Relaxed structures: Pm-3m Cu3Au(100) on P4/mmm Ba2Nb5O9(001)

5 cells of Cu3Au(100) on 4 of Ba2Nb5O9(001), with [02-1] along [100]; the film is strained by +0.1% and +0.1% in the plane and +0.0% along its normal. The learned potential PET-MAD placed the film on the substrate, for up to three pairs of terminations. DFT then relaxed up to 6 Å on each side of the interface, with the rest of the substrate held and the rest of the film rigid, and the same atoms of each slab alone.

The interface (20 Au, 8 Ba, 60 Cu, 20 Nb and 36 O atoms), relaxed in r2SCAN+rVV10:
144
Lattice="8.3361 0 0 0 8.3361 0 0 0 38.4" pbc="T T F"
O 2.078 2.077 6.532
O 6.246 2.077 6.532
O 2.078 6.245 6.532
O 6.246 6.245 6.532
Ba 0.007 4.166 6.663
Ba 4.175 4.166 6.663
Ba 0.007 8.334 6.663
Ba 4.175 8.334 6.663
Nb 2.084 2.082 8.509
O 4.167 2.082 8.493
Nb 6.252 2.082 8.509
O 8.335 2.082 8.493
O 2.086 4.165 8.493
O 6.254 4.165 8.493
Nb 2.084 6.25 8.509
O 4.167 6.25 8.493
Nb 6.252 6.25 8.509
O 8.335 6.25 8.493
O 2.086 8.332 8.493
O 6.254 8.332 8.493
O 2.082 2.081 10.483
O 6.25 2.081 10.483
O 2.082 6.249 10.483
O 6.25 6.249 10.483
Ba 0.001 -0.001 10.632
Ba 4.169 -0.001 10.632
Ba 0.001 4.167 10.632
Ba 4.169 4.167 10.632
O 0 2.077 12.514
O 4.167 2.087 12.515
O 2.079 4.166 12.515
O 6.256 4.166 12.511
O 4.168 6.245 12.511
O -0.001 6.255 12.511
O 2.089 8.335 12.514
O 6.247 8.334 12.511
Nb 2.083 2.082 12.636
Nb 6.252 2.082 12.639
Nb 2.083 6.25 12.639
Nb 6.252 6.25 12.636
Nb 6.245 0.007 14.642
Nb 4.174 2.09 14.649
Nb 8.329 2.075 14.649
O 0 4.166 14.601
Nb 2.076 4.173 14.649
O 4.168 4.166 14.601
Nb 6.26 4.157 14.643
Nb 4.158 6.243 14.643
Nb 0.009 6.258 14.643
O 0 8.334 14.601
Nb 2.092 8.328 14.648
O 4.168 8.335 14.601
O 2.175 0 16.714
O 0.002 1.99 16.714
Nb 2.085 2.081 16.74
Nb 6.253 2.082 16.719
O 4.166 2.174 16.715
O 1.992 4.164 16.715
O 6.337 4.168 16.706
O 4.169 6.164 16.704
Nb 2.085 6.25 16.719
Nb 6.252 6.251 16.729
O 8.335 6.336 16.705
O 6.167 8.333 16.704
Cu 2.868 0.277 18.895
Cu 0.288 1.302 18.894
Cu 3.888 2.855 18.893
Cu 1.312 3.88 18.893
Cu 6.87 4.467 18.896
Cu 4.477 5.637 18.898
Cu 8.036 6.863 18.898
Cu 5.642 8.026 18.9
Cu 6.257 2.078 19.245
Cu 2.088 6.247 19.245
Cu 2.089 2.08 20.567
Au 6.257 6.246 20.726
Au 4.515 1.183 20.821
Au 7.999 2.976 20.819
Au 2.986 4.505 20.819
Au 1.193 7.99 20.82
Cu 7.09 0.408 20.87
Cu 5.424 3.75 20.868
Cu 0.418 5.415 20.868
Cu 3.76 7.08 20.871
Cu 2.885 0.418 22.707
Cu 0.427 1.282 22.707
Cu 6.257 2.079 22.668
Cu 3.75 2.876 22.707
Cu 1.291 3.741 22.707
Cu 7.083 4.595 22.694
Cu 4.605 5.419 22.694
Cu 2.089 6.247 22.668
Cu 7.909 7.074 22.694
Cu 5.429 7.898 22.694
Cu 7.09 0.412 24.579
Au 4.59 1.245 24.579
Cu 2.089 2.079 24.579
Au 7.924 2.913 24.579
Cu 5.423 3.746 24.579
Au 2.922 4.58 24.579
Cu 0.422 5.413 24.579
Au 6.257 6.247 24.579
Cu 3.756 7.081 24.579
Au 1.255 7.914 24.579
Cu 2.922 0.412 26.442
Cu 0.422 1.245 26.442
Cu 6.257 2.079 26.442
Cu 3.756 2.913 26.442
Cu 1.255 3.746 26.442
Cu 7.09 4.58 26.442
Cu 4.59 5.413 26.442
Cu 2.089 6.247 26.442
Cu 7.924 7.081 26.442
Cu 5.423 7.914 26.442
Cu 7.091 0.411 28.293
Au 4.59 1.244 28.282
Cu 2.09 2.078 28.293
Au 7.924 2.912 28.282
Cu 5.424 3.746 28.293
Au 2.922 4.579 28.282
Cu 0.422 5.413 28.293
Au 6.257 6.246 28.282
Cu 3.757 7.08 28.293
Au 1.255 7.913 28.282
Cu 2.924 0.41 30.141
Cu 0.428 1.246 30.141
Cu 6.258 2.078 30.141
Cu 3.763 2.913 30.141
Cu 1.257 3.745 30.141
Cu 7.097 4.58 30.141
Cu 4.591 5.412 30.141
Cu 2.096 6.247 30.141
Cu 7.926 7.079 30.141
Cu 5.43 7.915 30.141
Cu 7.094 0.409 31.861
Cu 2.093 2.076 31.861
Cu 5.427 3.744 31.861
Cu 0.425 5.411 31.861
Cu 3.76 7.078 31.861
Au 4.591 1.242 31.998
Au 7.926 2.909 31.998
Au 2.924 4.576 31.998
Au 6.258 6.243 31.998
Au 1.257 7.911 31.998

The strained slab of Pm-3m Cu3Au(100) alone (20 Au and 60 Cu atoms), relaxed in r2SCAN+rVV10:
80
Lattice="8.3361 0 0 0 8.3361 0 0 0 26.88" pbc="T T F"
Cu 2.925 0.412 6.868
Cu 0.424 1.246 6.868
Cu 6.26 2.079 6.868
Cu 3.759 2.913 6.868
Cu 1.258 3.747 6.868
Cu 7.093 4.58 6.868
Cu 4.593 5.414 6.868
Cu 2.092 6.248 6.868
Cu 7.927 7.081 6.868
Cu 5.426 7.915 6.868
Cu 7.093 0.413 8.674
Au 4.593 1.246 8.695
Cu 2.092 2.08 8.674
Au 7.927 2.913 8.695
Cu 5.426 3.747 8.674
Au 2.925 4.581 8.695
Cu 0.424 5.414 8.674
Au 6.26 6.248 8.695
Cu 3.759 7.081 8.674
Au 1.258 7.915 8.695
Cu 2.925 0.413 10.588
Cu 0.424 1.246 10.588
Cu 6.26 2.08 10.588
Cu 3.759 2.914 10.588
Cu 1.258 3.748 10.588
Cu 7.093 4.581 10.588
Cu 4.592 5.415 10.588
Cu 2.091 6.248 10.588
Cu 7.927 7.082 10.588
Cu 5.426 7.915 10.588
Cu 7.094 0.413 12.487
Au 4.593 1.247 12.487
Cu 2.092 2.08 12.487
Au 7.927 2.914 12.487
Cu 5.426 3.748 12.487
Au 2.925 4.581 12.487
Cu 0.425 5.415 12.487
Au 6.26 6.249 12.487
Cu 3.759 7.082 12.487
Au 1.258 7.916 12.487
Cu 2.925 0.413 14.35
Cu 0.425 1.247 14.35
Cu 6.26 2.08 14.35
Cu 3.759 2.914 14.35
Cu 1.258 3.748 14.35
Cu 7.094 4.581 14.35
Cu 4.593 5.415 14.35
Cu 2.092 6.249 14.35
Cu 7.927 7.082 14.35
Cu 5.426 7.916 14.35
Cu 7.094 0.413 16.201
Au 4.593 1.246 16.19
Cu 2.093 2.08 16.201
Au 7.927 2.913 16.19
Cu 5.427 3.747 16.201
Au 2.925 4.58 16.19
Cu 0.425 5.415 16.201
Au 6.26 6.248 16.19
Cu 3.76 7.082 16.201
Au 1.258 7.915 16.19
Cu 2.927 0.412 18.049
Cu 0.431 1.247 18.049
Cu 6.261 2.079 18.049
Cu 3.766 2.914 18.049
Cu 1.26 3.747 18.049
Cu 7.1 4.582 18.049
Cu 4.594 5.414 18.049
Cu 2.099 6.249 18.049
Cu 7.929 7.081 18.049
Cu 5.433 7.916 18.049
Cu 7.097 0.411 19.769
Cu 2.096 2.078 19.769
Cu 5.43 3.745 19.769
Cu 0.429 5.412 19.769
Cu 3.763 7.08 19.769
Au 4.594 1.243 19.907
Au 7.929 2.91 19.907
Au 2.927 4.578 19.907
Au 6.261 6.245 19.907
Au 1.26 7.912 19.907

The interface (20 Au, 8 Ba, 60 Cu, 20 Nb and 36 O atoms), relaxed in r2SCAN+rVV10:
144
Lattice="8.3361 0 0 0 8.3361 0 0 0 40.32" pbc="T T F"
O 2.082 0.001 7.029
O 6.25 0.001 7.029
O 0.001 2.089 7.031
O 4.169 2.089 7.031
O 2.082 4.17 7.029
O 6.25 4.17 7.029
O 0.001 6.257 7.031
O 4.169 6.257 7.031
Nb 2.091 2.091 7.146
Nb 6.259 2.091 7.146
Nb 2.091 6.259 7.146
Nb 6.259 6.259 7.146
Nb 0.001 2.083 9.086
Nb 4.169 2.083 9.086
Nb 2.087 4.161 9.087
Nb 6.255 4.161 9.087
Nb 0.001 6.251 9.086
Nb 4.169 6.251 9.086
Nb 2.087 8.329 9.087
Nb 6.255 8.329 9.087
O 0.002 4.167 9.193
O 4.17 4.167 9.193
O 0.002 8.335 9.193
O 4.17 8.335 9.193
Nb 2.086 2.085 11.145
Nb 6.254 2.085 11.145
Nb 2.086 6.253 11.145
Nb 6.254 6.253 11.145
O 2.084 0 11.257
O 6.252 0 11.257
O 0 2.084 11.257
O 4.168 2.084 11.257
O 2.084 4.168 11.257
O 6.252 4.168 11.257
O 0 6.252 11.257
O 4.168 6.252 11.257
Ba 0.004 0 13.238
Ba 4.173 0 13.237
O 2.093 2.091 13.236
O 6.259 2.079 13.236
Ba 0.004 4.167 13.235
Ba 4.173 4.168 13.239
O 6.246 6.249 13.237
O 2.081 6.262 13.237
O 2.096 0.009 15.23
O 0.011 2.08 15.225
O 4.179 2.08 15.228
O 2.095 4.177 15.223
O 6.255 4.162 15.225
O 4.165 6.256 15.23
O 8.332 6.255 15.224
O 6.255 8.33 15.229
Nb 2.097 2.077 15.276
Nb 6.254 2.08 15.276
Nb 2.099 6.254 15.276
Nb 6.258 6.257 15.276
O 2.102 2.115 17.145
O 6.275 2.069 17.145
O 6.232 6.229 17.146
O 2.054 6.275 17.145
Ba 0.018 0.003 17.35
Ba 0.013 4.169 17.27
Ba 4.181 4.163 17.352
Ba 4.185 8.327 17.391
Au 1.788 0.849 20.343
Au 5.098 2.522 20.348
Au 3.46 5.876 20.348
Au 0.112 4.198 20.437
Au 6.771 7.546 20.355
Cu 7.613 1.707 20.487
Cu 2.602 3.365 20.49
Cu 5.956 5.032 20.477
Cu 0.946 6.689 20.478
Cu 4.28 0.031 20.579
Cu 0.115 0.029 22.24
Cu 4.282 4.199 22.241
Cu 5.963 0.869 22.262
Cu 3.441 1.714 22.26
Cu 0.947 2.509 22.26
Cu 6.758 3.364 22.259
Cu 1.799 5.035 22.26
Cu 7.613 5.886 22.259
Cu 5.117 6.681 22.262
Cu 2.594 7.528 22.259
Cu 4.279 0.03 24.103
Au 1.779 0.863 24.149
Cu 7.614 1.698 24.116
Au 5.112 2.531 24.15
Cu 2.612 3.365 24.116
Au 0.111 4.198 24.141
Cu 5.948 5.032 24.117
Au 3.446 5.865 24.149
Cu 0.945 6.698 24.117
Au 6.781 7.533 24.149
Cu 0.112 0.03 26.024
Cu 5.947 0.864 26.024
Cu 3.446 1.697 26.024
Cu 0.945 2.531 26.024
Cu 6.78 3.365 26.024
Cu 4.28 4.198 26.024
Cu 1.779 5.032 26.024
Cu 7.614 5.865 26.024
Cu 5.113 6.699 26.024
Cu 2.612 7.533 26.024
Cu 4.28 0.03 27.886
Au 1.779 0.864 27.886
Cu 7.614 1.697 27.886
Au 5.113 2.531 27.886
Cu 2.612 3.365 27.886
Au 0.112 4.198 27.886
Cu 5.947 5.032 27.886
Au 3.446 5.865 27.886
Cu 0.945 6.699 27.886
Au 6.78 7.533 27.886
Cu 0.111 0.028 29.737
Cu 5.941 0.859 29.737
Cu 3.446 1.696 29.737
Cu 0.939 2.527 29.737
Cu 6.78 3.363 29.737
Cu 4.273 4.194 29.737
Cu 1.778 5.03 29.737
Cu 7.608 5.861 29.737
Cu 5.113 6.697 29.737
Cu 2.606 7.528 29.737
Cu 4.28 0.029 31.603
Au 1.78 0.862 31.595
Cu 7.614 1.696 31.603
Au 5.114 2.53 31.595
Cu 2.613 3.363 31.603
Au 0.113 4.197 31.595
Cu 5.947 5.03 31.603
Au 3.447 5.864 31.595
Cu 0.946 6.697 31.603
Au 6.782 7.531 31.595
Cu 0.113 0.025 33.399
Cu 5.948 0.861 33.4
Cu 3.447 1.693 33.399
Cu 0.947 2.528 33.4
Cu 6.782 3.36 33.399
Cu 4.281 4.195 33.4
Cu 1.78 5.027 33.399
Cu 7.615 5.862 33.4
Cu 5.115 6.694 33.399
Cu 2.614 7.529 33.4

The strained slab of Pm-3m Cu3Au(100) alone (20 Au and 60 Cu atoms), relaxed in r2SCAN+rVV10:
80
Lattice="8.3361 0 0 0 8.3361 0 0 0 26.88" pbc="T T F"
Au 1.79 0.869 6.873
Au 5.124 2.536 6.873
Au 0.122 4.204 6.873
Au 3.457 5.871 6.873
Au 6.791 7.538 6.873
Cu 4.29 0.035 6.987
Cu 7.625 1.702 6.987
Cu 2.623 3.37 6.987
Cu 5.958 5.037 6.987
Cu 0.956 6.704 6.987
Cu 0.122 0.036 8.735
Cu 5.957 0.869 8.735
Cu 3.457 1.703 8.735
Cu 0.956 2.537 8.735
Cu 6.791 3.37 8.735
Cu 4.29 4.204 8.735
Cu 1.79 5.037 8.735
Cu 7.625 5.871 8.735
Cu 5.124 6.704 8.735
Cu 2.623 7.538 8.735
Cu 4.29 0.036 10.605
Au 1.79 0.87 10.64
Cu 7.625 1.703 10.605
Au 5.124 2.537 10.64
Cu 2.623 3.37 10.605
Au 0.122 4.204 10.64
Cu 5.958 5.038 10.605
Au 3.457 5.871 10.64
Cu 0.956 6.705 10.605
Au 6.791 7.538 10.64
Cu 0.122 0.036 12.53
Cu 5.958 0.87 12.53
Cu 3.457 1.704 12.53
Cu 0.956 2.537 12.53
Cu 6.791 3.371 12.53
Cu 4.29 4.205 12.53
Cu 1.79 5.038 12.53
Cu 7.625 5.872 12.53
Cu 5.124 6.705 12.53
Cu 2.623 7.539 12.53
Cu 4.29 0.036 14.392
Au 1.79 0.87 14.392
Cu 7.625 1.704 14.392
Au 5.124 2.537 14.392
Cu 2.623 3.371 14.392
Au 0.122 4.205 14.392
Cu 5.958 5.038 14.392
Au 3.457 5.872 14.392
Cu 0.956 6.705 14.392
Au 6.791 7.539 14.392
Cu 0.122 0.035 16.243
Cu 5.951 0.866 16.243
Cu 3.456 1.702 16.243
Cu 0.95 2.533 16.243
Cu 6.791 3.369 16.243
Cu 4.284 4.2 16.243
Cu 1.789 5.036 16.243
Cu 7.619 5.867 16.243
Cu 5.124 6.703 16.243
Cu 2.617 7.535 16.243
Cu 4.291 0.035 18.109
Au 1.791 0.869 18.101
Cu 7.625 1.702 18.109
Au 5.125 2.536 18.101
Cu 2.624 3.369 18.109
Au 0.124 4.203 18.101
Cu 5.958 5.037 18.109
Au 3.458 5.87 18.101
Cu 0.956 6.704 18.109
Au 6.793 7.537 18.101
Cu 0.124 0.032 19.905
Cu 5.959 0.867 19.906
Cu 3.458 1.699 19.905
Cu 0.957 2.534 19.906
Cu 6.793 3.366 19.905
Cu 4.292 4.201 19.906
Cu 1.791 5.033 19.905
Cu 7.626 5.869 19.906
Cu 5.125 6.7 19.905
Cu 2.625 7.536 19.906

The interface (20 Au, 8 Ba, 60 Cu, 20 Nb and 36 O atoms), relaxed in r2SCAN+rVV10:
144
Lattice="8.3361 0 0 0 8.3361 0 0 0 40.32" pbc="T T F"
O 2.078 2.077 7.306
O 6.246 2.077 7.306
O 2.078 6.245 7.306
O 6.246 6.245 7.306
Ba 0.007 4.166 7.438
Ba 4.175 4.166 7.438
Ba 0.007 8.334 7.438
Ba 4.175 8.334 7.438
Nb 2.084 2.082 9.284
O 4.167 2.082 9.267
Nb 6.252 2.082 9.284
O 8.335 2.082 9.267
O 2.086 4.165 9.267
O 6.254 4.165 9.267
Nb 2.084 6.25 9.284
O 4.167 6.25 9.267
Nb 6.252 6.25 9.284
O 8.335 6.25 9.267
O 2.086 8.332 9.267
O 6.254 8.332 9.267
O 2.082 2.081 11.258
O 6.25 2.081 11.258
O 2.082 6.249 11.258
O 6.25 6.249 11.258
Ba 0.001 -0.001 11.407
Ba 4.169 -0.001 11.407
Ba 0.001 4.167 11.407
Ba 4.169 4.167 11.407
O 2.086 0.001 13.296
O 6.25 0 13.28
O 0 2.083 13.282
O 4.167 2.083 13.294
O 2.086 4.167 13.282
O 6.251 4.167 13.281
O 0.001 6.254 13.279
O 4.166 6.253 13.284
Nb 2.085 2.082 13.418
Nb 6.25 2.083 13.413
Nb 2.084 6.254 13.413
Nb 6.25 6.251 13.41
O 0 0.001 15.371
O 4.166 0 15.378
Nb 6.254 -0.001 15.43
Nb 4.171 2.082 15.447
Nb 8.333 2.087 15.43
O 0 4.17 15.363
Nb 2.086 4.172 15.431
O 4.17 4.168 15.372
Nb 6.25 4.172 15.427
Nb 0 6.251 15.427
Nb 4.169 6.255 15.433
Nb 2.081 8.333 15.447
O 8.318 6.247 17.449
O 2.057 0.011 17.495
O 0.011 2.112 17.464
Nb 2.091 2.104 17.497
O 4.178 2.07 17.489
Nb 6.271 2.07 17.529
O 2.094 4.183 17.46
O 6.264 4.159 17.458
O 4.162 6.246 17.465
Nb 6.24 6.244 17.506
Nb 2.076 6.261 17.534
O 6.251 8.323 17.454
Au 7.153 0.846 20.131
Au 5.532 4.183 20.116
Au 0.542 5.845 20.129
Au 3.868 7.474 20.115
Cu 1.359 0.004 20.175
Cu 4.67 1.685 20.169
Au 2.178 2.481 20.218
Cu 8.033 3.323 20.238
Cu 3.005 4.98 20.233
Cu 6.37 6.66 20.294
Cu 5.494 0.013 21.999
Cu 3.042 0.799 22.003
Cu 0.5 1.635 22.018
Cu 6.339 2.504 21.989
Cu 3.882 3.341 22.009
Cu 1.336 4.18 22.025
Cu 7.21 4.985 22.005
Cu 4.68 5.814 22.004
Cu 2.186 6.679 21.988
Cu 8.042 7.522 21.998
Cu 6.356 6.668 23.843
Cu 1.358 0 23.883
Au 7.177 0.829 23.896
Cu 4.686 1.666 23.881
Au 2.193 2.496 23.878
Cu 8.025 3.326 23.88
Au 5.532 4.168 23.904
Cu 3.019 4.998 23.873
Au 0.518 5.844 23.902
Au 3.855 7.488 23.9
Cu 3.022 0.832 25.774
Cu 0.521 1.665 25.774
Cu 6.356 2.499 25.774
Cu 3.855 3.333 25.774
Cu 1.355 4.166 25.774
Cu 7.19 5 25.774
Cu 4.689 5.833 25.774
Cu 2.188 6.667 25.774
Cu 8.023 7.501 25.774
Cu 5.523 8.334 25.774
Au 7.19 0.832 27.637
Cu 4.689 1.665 27.637
Au 2.188 2.499 27.637
Cu 8.023 3.333 27.637
Au 5.523 4.166 27.637
Cu 3.022 5 27.637
Au 0.521 5.833 27.637
Cu 6.356 6.667 27.637
Au 3.855 7.501 27.637
Cu 1.355 8.334 27.637
Cu 3.015 0.827 29.488
Cu 0.521 1.663 29.487
Cu 6.35 2.495 29.488
Cu 3.855 3.331 29.487
Cu 1.348 4.162 29.488
Cu 7.189 4.998 29.487
Cu 4.683 5.829 29.488
Cu 2.188 6.665 29.487
Cu 8.017 7.496 29.488
Cu 5.522 8.332 29.487
Au 7.191 0.83 31.346
Au 2.189 2.498 31.346
Au 5.524 4.165 31.346
Au 0.522 5.832 31.346
Au 3.857 7.499 31.346
Cu 4.689 1.664 31.354
Cu 8.024 3.331 31.354
Cu 3.022 4.998 31.354
Cu 6.357 6.665 31.354
Cu 1.355 8.333 31.354
Cu 0.522 1.661 33.15
Cu 3.857 3.328 33.15
Cu 7.191 4.995 33.15
Cu 2.19 6.662 33.15
Cu 5.524 8.329 33.15
Cu 3.023 0.829 33.15
Cu 6.358 2.496 33.15
Cu 1.356 4.163 33.15
Cu 4.69 5.83 33.15
Cu 8.025 7.497 33.15
